Relaxed crystal structures

CaCd2P2 (P-3m1), relaxed in r2SCAN:
{"group": "P-3m1", "cell": {"a": 4.29, "c": 7.036}, "sites": [["Ca", "1a", 0, 0, 0], ["Cd", "2d", "1/3", "2/3", 0.3619], ["P", "2d", "1/3", "2/3", 0.7598]]}

CaCd2As2 (P-3m1), relaxed in r2SCAN:
{"group": "P-3m1", "cell": {"a": 4.408, "c": 7.196}, "sites": [["Ca", "1a", 0, 0, 0], ["Cd", "2d", "1/3", "2/3", 0.3663], ["As", "2d", "1/3", "2/3", 0.7631]]}

CaMg2Sb2 (P-3m1), relaxed in r2SCAN:
{"group": "P-3m1", "cell": {"a": 4.664, "c": 7.567}, "sites": [["Ca", "1a", 0, 0, 0], ["Mg", "2d", "1/3", "2/3", 0.3687], ["Sb", "2d", "1/3", "2/3", 0.754]]}

Tl2CaS2 (P-3m1), relaxed in r2SCAN:
{"group": "P-3m1", "cell": {"a": 4.062, "c": 9.986}, "sites": [["Ca", "1a", 0, 0, 0], ["Tl", "2d", "1/3", "2/3", 0.3372], ["S", "2d", "1/3", "2/3", 0.8387]]}

CaZn2N2 (P-3m1), relaxed in r2SCAN:
{"group": "P-3m1", "cell": {"a": 3.445, "c": 5.976}, "sites": [["Ca", "1a", 0, 0, 0], ["Zn", "2d", "1/3", "2/3", 0.3618], ["N", "2d", "1/3", "2/3", 0.7385]]}

SrCa2N2 (P-3m1), relaxed in r2SCAN:
{"group": "P-3m1", "cell": {"a": 3.98, "c": 6.759}, "sites": [["Sr", "1a", 0, 0, 0], ["Ca", "2d", "1/3", "2/3", 0.3516], ["N", "2d", "1/3", "2/3", 0.7435]]}

Ca3Bi2 (P-3m1), relaxed in r2SCAN:
{"group": "P-3m1", "cell": {"a": 5.197, "c": 7.642}, "sites": [["Ca", "1a", 0, 0, 0], ["Ca", "2d", "1/3", "2/3", 0.3419], ["Bi", "2d", "1/3", "2/3", 0.7776]]}

CaAg2S2 (P-3m1), relaxed in r2SCAN:
{"group": "P-3m1", "cell": {"a": 4.178, "c": 6.85}, "sites": [["Ca", "1a", 0, 0, 0], ["Ag", "2d", "1/3", "2/3", 0.3811], ["S", "2d", "1/3", "2/3", 0.7755]]}

CaAl2C2 (P-3m1), relaxed in PBEsol:
{"group": "P-3m1", "cell": {"a": 3.455, "c": 6.204}, "sites": [["Ca", "1a", 0, 0, 0], ["Al", "2d", "1/3", "2/3", 0.3634], ["C", "2d", "1/3", "2/3", 0.7131]]}

CaSn2N2 (P-3m1), relaxed in PBEsol:
{"group": "P-3m1", "cell": {"a": 3.342, "c": 8.878}, "sites": [["Ca", "1a", 0, 0, 0], ["Sn", "2d", "1/3", "2/3", 0.3105], ["N", "2d", "1/3", "2/3", 0.8295]]}

CaSn2N2 (P-3m1), relaxed in r2SCAN:
{"group": "P-3m1", "cell": {"a": 3.356, "c": 9.412}, "sites": [["Ca", "1a", 0, 0, 0], ["Sn", "2d", "1/3", "2/3", 0.2946], ["N", "2d", "1/3", "2/3", 0.8369]]}

CaCd2N2 (P-3m1), relaxed in r2SCAN:
{"group": "P-3m1", "cell": {"a": 3.688, "c": 6.524}, "sites": [["Ca", "1a", 0, 0, 0], ["Cd", "2d", "1/3", "2/3", 0.3476], ["N", "2d", "1/3", "2/3", 0.7768]]}
